Relaxed structures: amorphous Si85Al9Sr6 oxide

A learned potential made each cell by melting and quenching, and DFT then relaxed it at 0 K.

A cell of the glass, with its volume free (Al4O66Si29Sr2), relaxed in r2SCAN+rVV10:
101
Lattice="11.6027 0 0 0 11.6027 0 0 0 11.6027" pbc="T T T"
Si 10.609 8.446 0.039
Si 6.673 5.362 0.09
O 3.064 7.377 0.075
Al 11.358 0.043 0.19
O 0.43 7.635 0.242
O 1.672 5.204 0.274
Si 4.197 1.744 0.429
O 10.232 1.315 0.522
O 5.542 6.428 0.578
Si 4.548 7.706 0.611
O 5.616 2.104 1.049
O 1.199 2.795 1.081
Si 8.834 0.995 1.202
O 9.631 8.006 1.218
O 6.916 4.415 1.371
O 3.184 1.175 1.516
O 0.744 0.235 1.855
Si 1.697 1.601 2.033
O 8.086 2.207 2.036
Si 6.65 2.951 1.951
O 4.403 8.269 2.14
O 2.523 10.028 2.241
O 9.089 11.405 2.25
O 11.44 9.411 2.586
Si 1.015 10.422 2.746
Al 10.003 8.384 2.853
Si 3.662 9.305 3.17
O 6.079 3.146 3.441
O 1.762 2.122 3.517
O 8.62 9.183 3.548
Si 8.652 10.752 3.671
O 4.836 10.234 3.798
O 10.461 7.162 3.978
O 7.208 11.452 3.967
O 1.165 10.839 4.308
O 10.513 2.05 4.403
O 2.762 8.799 4.463
O 4.997 1.075 4.612
Si 5.766 11.268 4.627
Si 5.25 2.673 4.802
O 3.734 3.282 4.821
Sr 8.491 3.304 4.773
O 9.697 11.144 4.856
Si 2.273 2.587 4.975
Si 1.608 9.622 5.325
Si 11.185 7.262 5.381
Si 10.242 0.938 5.465
O 0.695 6.076 5.454
O 0.391 8.644 5.647
O 1.22 3.552 5.697
O 2.349 1.252 5.867
O 6.21 3.111 5.972
O 6.062 10.881 6.205
Si 0.845 4.881 6.515
O 8.578 4.896 6.462
O 9.152 1.503 6.586
O 4.194 9.233 6.574
O 11.39 0.525 6.69
O 10.172 7.069 6.653
O 1.892 10.468 6.704
Si 1.453 0.419 6.904
O 5.519 6.75 7.008
Si 9.703 5.648 7.295
Si 5.055 10.372 7.339
O 11.071 4.733 7.37
Si 4.578 7.894 7.434
O 2.079 5.21 7.497
Sr 6.525 4.726 7.675
Al 9.968 1.101 8.063
O 3.226 7.528 8.202
O 4.488 11.591 8.211
O 1.746 1.049 8.354
O 5.5 9.131 8.475
Si 2.588 6.123 8.704
O 9.004 5.886 8.773
O 4.656 2.674 8.887
O 11.013 2.082 8.973
O 9.092 0.153 9.193
Si 5.023 1.15 9.235
O 6.629 1.02 9.306
Si 0.856 1.736 9.543
O 3.708 5.322 9.509
O 7.238 7.643 9.618
O 1.402 6.571 9.702
Si 6.319 8.911 9.947
O 1.492 3.183 10.039
Si 8.634 6.862 10.016
Si 7.762 0.117 10.062
Al 4.496 3.945 10.057
O 7.184 10.212 10.135
O 9.859 7.854 10.291
O 6.095 4.47 10.463
O 4.367 0.839 10.717
O 0.953 0.701 10.758
O 5.238 8.737 11.131
O 8.115 5.958 11.266
Si 1.622 6.744 11.298
O 3.566 3.262 11.52
Si 1.869 3.669 11.519
O 10.911 10.022 11.469
O 7.817 0.597 11.6

A cell of the glass, with its volume free (Al2O65Si30Sr2), relaxed in r2SCAN+rVV10:
99
Lattice="11.2789 0 0 0 11.2789 0 0 0 11.2789" pbc="T T T"
Sr 7.885 4.874 0.015
O 6.055 6.405 0.006
Si 6.723 7.822 0.172
O 8.347 7.486 0.312
O 3.198 0.52 0.381
O 9.857 0.824 0.444
Si 3.879 10.391 0.843
Si 0.032 6.431 0.897
O 4.569 2.667 1.041
O 9.868 9.577 1.065
O 7.619 10.881 1.085
Si 2.563 7.801 1.308
O 6.25 8.549 1.515
Si 9.212 11.031 1.476
O 2.832 9.36 1.598
O 10.108 5.732 1.778
O 1.164 7.13 1.814
O 5.122 10.744 1.828
O 3.696 6.815 1.938
Si 6.608 10.041 2.075
Si 4.369 2.869 2.627
O 3.574 4.311 2.658
O 9.478 0.065 3.008
O 7.998 4.786 2.956
Si 4.045 5.795 3.146
O 3.508 1.67 3.237
O 5.844 3.153 3.297
Si 9.48 5.424 3.251
O 5.649 5.756 3.321
O 7.382 9.856 3.456
Si 6.588 4.521 3.792
O 1.841 10.795 3.825
O 9.691 6.751 4.21
Al 9.086 10.057 4.178
Si 3.012 0.529 4.291
O 10.314 4.483 4.319
O 10.801 9.566 4.446
O 3.345 6.136 4.519
O 1.93 8.305 4.526
O 4.334 10.963 4.702
Si 1.061 9.688 4.769
Si 10.596 5.83 5.276
Si 2.23 6.957 5.336
O 6.783 4.501 5.393
O 0.876 6.093 5.381
O 2.364 1.294 5.524
O 7.274 6.971 5.741
O 8.497 9.468 5.717
O 5.815 9.06 5.893
Si 5.072 10.474 6.05
Si 7.327 8.532 6.217
O 6.183 0.313 6.44
O 1.387 9.931 6.377
Si 6.702 5.686 6.532
O 8.764 1.016 6.826
O 0.072 1.728 6.795
O 10.023 5.861 6.773
O 2.826 7.082 6.831
Si 1.699 1.674 6.926
O 5.205 5.891 7.088
O 3.944 10.28 7.199
O 2.471 3.009 7.294
Si 7.308 0.729 7.506
Si 9.943 1.879 7.544
O 9.484 3.425 7.499
Si 2.373 10.292 7.612
O 7.666 5.296 7.789
O 7.51 8.377 7.836
Si 9.244 4.957 7.854
Si 3.892 6.421 7.865
O 1.996 0.524 8.059
O 6.83 2.098 8.232
O 7.464 10.883 8.667
Al 2.413 3.705 8.829
O 3.241 5.251 8.773
O 4.284 7.599 8.926
O 2.245 9.298 8.903
O 9.985 1.431 9.119
O 0.702 3.812 9.073
Si 7.71 9.35 9.091
O 9.771 5.24 9.398
Si 6.454 2.401 9.778
Si 3.352 8.564 9.831
O 9.202 9.198 9.756
O 6.029 3.891 10.117
Si 11.004 4.382 10.147
O 5.289 1.336 10.221
O 3.081 2.879 10.237
O 6.663 8.866 10.215
Si 9.457 1.856 10.582
O 7.866 2.192 10.631
O 4.202 9.617 10.718
Si 3.973 1.81 11.045
O 10.131 3.3 11
O 2.662 7.561 10.963
Sr 4.148 5.12 11.077
O 10.819 7.523 11.106
O 0.584 5.224 11.249
Si 9.557 8.519 11.179

A cell of the glass, with its volume free (Al4O66Si29Sr2), relaxed in r2SCAN+rVV10:
101
Lattice="11.2118 0 0 0 11.2118 0 0 0 11.2118" pbc="T T T"
O 5.581 0.153 0.024
Si 3.427 6.409 0.148
O 8.992 4.806 0.174
O 10.117 8.367 0.218
O 6.021 3.71 0.382
O 1.849 6.496 0.485
O 3.774 4.889 0.635
Sr 1.393 1.552 0.704
O 9.928 2.11 0.837
O 3.99 2.159 0.75
O 0.4 4.126 0.792
O 4.315 7.504 0.906
O 2.294 10.631 0.949
Si 5.049 0.959 1.326
Al 9.866 3.815 1.307
Si 0.904 5.553 1.389
O 10.79 6.388 1.72
Si 9.924 7.743 1.687
Si 6.558 3.304 1.893
O 6.325 1.708 1.99
O 8.464 7.414 2.182
O 8.103 3.648 2.271
O 4.347 0.077 2.44
Si 2.944 10.392 2.364
Si 4.646 7.925 2.456
O 6.082 8.565 2.709
O 10.599 8.865 2.662
O 1.56 5.132 2.838
O 3.404 8.907 2.88
O 5.631 3.997 3.044
O 1.299 2.483 3.198
O 10.324 4.121 3.198
O 4.678 6.462 3.219
O 1.957 11.128 3.477
Al 7.396 7.748 3.578
Si 0.741 3.997 3.66
Al 8.598 4.462 3.785
O 7.332 5.803 3.79
Si 5.69 5.39 3.867
Si 10.169 8.877 4.208
Si 1.793 1.304 4.27
O 8.572 8.79 4.456
O 10.622 10.28 4.831
O 10.98 7.646 4.912
O 3.157 1.697 5.011
O 0.992 4.123 5.22
O 8.519 3.708 5.315
O 6.333 7.8 5.252
O 0.619 1.257 5.378
O 5.374 5.32 5.45
O 9.149 1.126 5.525
Si 10.571 0.351 5.753
Sr 6.975 10.186 5.864
O 5.4 0.61 6.024
Si 3.92 1.028 6.298
Si 8.855 2.536 6.329
Si 5.933 6.622 6.28
Si 11.194 7.443 6.508
Al 1.669 4.802 6.634
O 3.033 10.948 6.864
O 0.935 6.274 6.952
O 7.274 6.134 7.081
O 9.7 7.183 7.059
O 0.601 8.827 7.083
O 10.211 2.799 7.211
O 3.284 4.692 7.257
O 10.588 11.159 7.319
O 7.656 2.182 7.358
O 4.859 7.105 7.394
O 3.69 2.115 7.508
Si 8.334 7.066 7.849
O 7.68 8.587 7.959
O 1.38 3.474 8.136
Si 0.118 9.956 8.109
Si 3.16 3.426 8.211
Si 2.937 10.437 8.397
Si 11.016 3.161 8.562
O 3.445 8.924 8.57
Si 4.411 7.667 8.83
O 6.276 10.582 8.779
Si 7.395 2.457 8.926
O 1.396 10.546 8.905
O 10.307 4.483 9.139
O 10.224 9.296 9.06
O 7.681 4.009 9.222
O 5.91 1.922 9.299
O 8.57 6.473 9.336
Si 6.919 9.171 9.29
O 3.818 0.206 9.353
Si 5.381 0.425 9.654
O 11.007 1.955 9.678
O 3.727 3.491 9.728
O 5.734 8.159 9.665
O 8.397 1.547 9.835
Si 8.883 4.956 9.825
O 3.681 6.567 9.764
O 7.977 9.478 10.448
Si 9.597 9.542 10.516
Si 9.767 1.373 10.646
O 10.074 11.032 10.962
Si 4.424 3.573 11.208

A cell of the glass, with its volume free (Al4O66Si29Sr2), relaxed in r2SCAN+rVV10:
101
Lattice="11.2292 0 0 0 11.2292 0 0 0 11.2292" pbc="T T T"
Si 7.38 6.307 0.123
O 1.424 2.6 0.232
O 1.8 5.206 0.255
O 5.904 2.27 0.623
Si 2.643 6.539 0.624
Si 4.59 1.335 0.751
O 10.646 4.225 0.829
O 6.49 7.408 0.843
Si 7.481 2.158 0.993
Si 1.017 3.981 0.959
O 4.159 6.153 1.035
O 10.002 8.573 1.023
O 8.564 5.816 1.094
O 4.88 11.01 1.137
O 8.184 3.406 1.746
Si 9.315 4.523 1.692
Si 5.234 7.109 1.826
O 4.429 8.506 1.926
O 7.601 0.961 2.031
O 3.709 1.884 1.991
O 1.865 7.086 1.973
Si 4.786 9.999 2.402
O 1.413 3.791 2.513
Si 10.171 9.109 2.52
O 0.255 10.101 2.71
O 8.919 9.969 3.101
O 5.097 3.75 3.181
O 9.865 4.757 3.195
O 5.759 6.501 3.197
O 6.118 10.073 3.261
Al 6.755 0.453 3.448
Si 4.317 2.398 3.426
O 3.531 10.374 3.395
O 0.707 1.363 3.519
Si 2.166 6.783 3.536
O 10.364 8.008 3.75
Si 1.439 2.787 3.786
O 3.248 5.719 3.876
Al 4.926 5.225 4.031
Si 0.432 11.08 3.984
O 5.346 1.336 4.121
O 2.934 2.544 4.338
O 0.741 6.209 4.278
O 2.264 8.194 4.306
Si 10.84 4.907 4.435
Si 2.896 9.624 4.656
Si 8.843 10.389 4.681
O 0.436 3.592 4.812
O 7.747 0.314 4.908
O 1.631 10.608 5.029
O 10.374 10.944 4.996
Si 10.8 7.276 5.109
O 10.032 5.86 5.497
O 8.421 9.053 5.499
O 5.212 4.851 5.718
O 3.878 9.442 5.954
O 0.069 8.032 6.411
O 6.051 8.075 6.523
O 3.736 6.844 6.571
Sr 5.715 0.585 6.679
O 2.792 4.44 6.786
Si 4.185 5.291 6.849
Si 7.579 8.556 6.792
Si 4.477 8.22 6.912
O 0.143 3.844 7.364
O 8.575 7.489 7.444
Sr 0.676 10.867 7.364
Si 1.577 4.533 7.85
O 7.31 9.833 7.751
O 9.727 11.002 7.888
O 3.777 0.396 7.986
Al 0.445 7.543 8.117
O 8.839 2.901 8.17
O 1.286 6.053 8.212
O 7.454 5.572 8.344
O 4.837 5.182 8.359
Si 10.195 3.713 8.491
O 4.2 8.502 8.491
O 1.561 8.83 8.544
O 7.379 0.783 8.73
Si 8.805 6.497 8.725
Si 8.403 10.686 8.671
O 9.836 5.232 8.928
O 6.402 3.169 8.956
Si 6.251 4.793 9.048
O 2.063 3.586 9.088
Si 7.741 2.282 9.208
O 10.288 7.675 9.219
O 1.613 0.969 9.357
Si 3.204 0.409 9.455
Si 2.898 8.725 9.473
O 10.874 2.766 9.622
Si 1.211 2.46 9.874
O 8.648 9.954 10.082
O 8.22 7.157 10.204
O 3.092 10.171 10.164
O 3.885 1.398 10.537
O 6.462 5.184 10.638
O 2.669 7.593 10.619
Al 9.461 8.523 10.583
O 8.222 2.182 10.75

A cell of the glass, with its volume free (Al2O64Si29Sr3), relaxed in r2SCAN+rVV10:
98
Lattice="11.4045 0 0 0 11.4045 0 0 0 11.4045" pbc="T T T"
Si 2.563 3.255 0.057
O 2.726 4.904 0.149
O 9.723 3.906 0.318
O 9.349 8.934 0.434
Sr 11.146 1.513 0.611
Si 8.194 10.079 0.657
O 5.138 5.597 0.879
O 10.24 6.442 0.961
O 6.985 9.173 1.312
O 2.164 2.441 1.385
Si 9.962 4.923 1.561
Si 9.936 7.961 1.588
Al 1.566 8.672 1.64
O 8.707 11.211 1.771
O 11.281 8.573 2.184
O 11.299 4.4 2.291
O 2.071 10.19 2.257
O 7.967 2.357 2.361
O 8.631 4.929 2.429
O 2.336 7.333 2.398
Si 5.34 5.608 2.49
Si 7.198 8.205 2.626
O 8.767 7.766 2.692
O 0.432 1.042 2.796
O 6.207 6.957 2.756
Si 8.049 0.816 2.867
O 6.177 4.283 2.887
Si 1.802 1.832 2.956
Si 7.692 3.795 3.121
O 4.578 10.126 3.138
O 6.586 0.332 3.325
O 3.95 5.541 3.302
Si 3.072 10.628 3.417
O 3.002 0.858 3.49
Si 2.647 6.455 3.7
O 1.616 3.141 3.868
Si 0.435 4.27 3.892
O 6.981 9.179 3.889
Si 5.926 10.402 3.966
O 9.083 0.728 4.107
O 1.314 5.627 4.157
Sr 11.394 10.56 4.256
O 8.039 3.686 4.663
O 10.555 3.959 4.76
O 2.525 9.876 4.773
O 3.12 7.342 4.985
O 5.566 10.467 5.528
Si 8.927 0.815 5.73
Si 2.671 8.629 5.848
Si 9.12 3.657 5.903
O 0.902 0.297 6.055
O 9.705 10.845 6.135
O 7.384 0.61 6.162
O 9.666 2.12 6.25
O 1.208 8.388 6.499
O 9.687 4.943 6.771
Si 6.555 10.749 6.79
O 3.757 8.989 6.995
O 7.778 3.486 7.058
O 10.271 8.532 7.175
O 7.689 9.613 7.167
Si 9.297 9.77 7.284
Si 1.415 0.192 7.515
O 3.031 0.022 7.7
O 0.584 3.918 7.823
Si 10.781 4.992 7.897
Si 0.387 8.053 7.927
O 0.047 6.425 8.045
O 5.525 10.751 8.031
Si 3.997 10.199 8.067
Si 7.214 2.808 8.372
O 3.015 3.307 8.392
O 0.785 10.326 8.409
O 1.036 1.437 8.507
O 5.586 2.815 8.493
O 7.637 1.268 8.592
Si 1.478 2.941 8.725
O 9.621 10.586 8.73
O 1.891 7.753 8.862
Si 4.359 3.396 9.298
O 10.18 4.665 9.405
O 11.045 8.467 9.496
O 3.674 9.625 9.565
Si 11.054 10.088 9.57
Al 8.734 0.518 9.653
O 7.75 3.661 9.723
O 4.666 4.927 9.748
O 9.702 1.968 10.093
Si 2.791 8.368 10.061
Si 9.282 3.537 10.187
O 1.282 3.161 10.393
Sr 0.578 6.316 10.532
O 3.785 7.192 10.611
O 3.892 2.671 10.727
O 7.872 10.926 10.772
O 11.012 10.952 10.862
Si 4.123 5.701 11.058
O 1.774 8.564 11.316
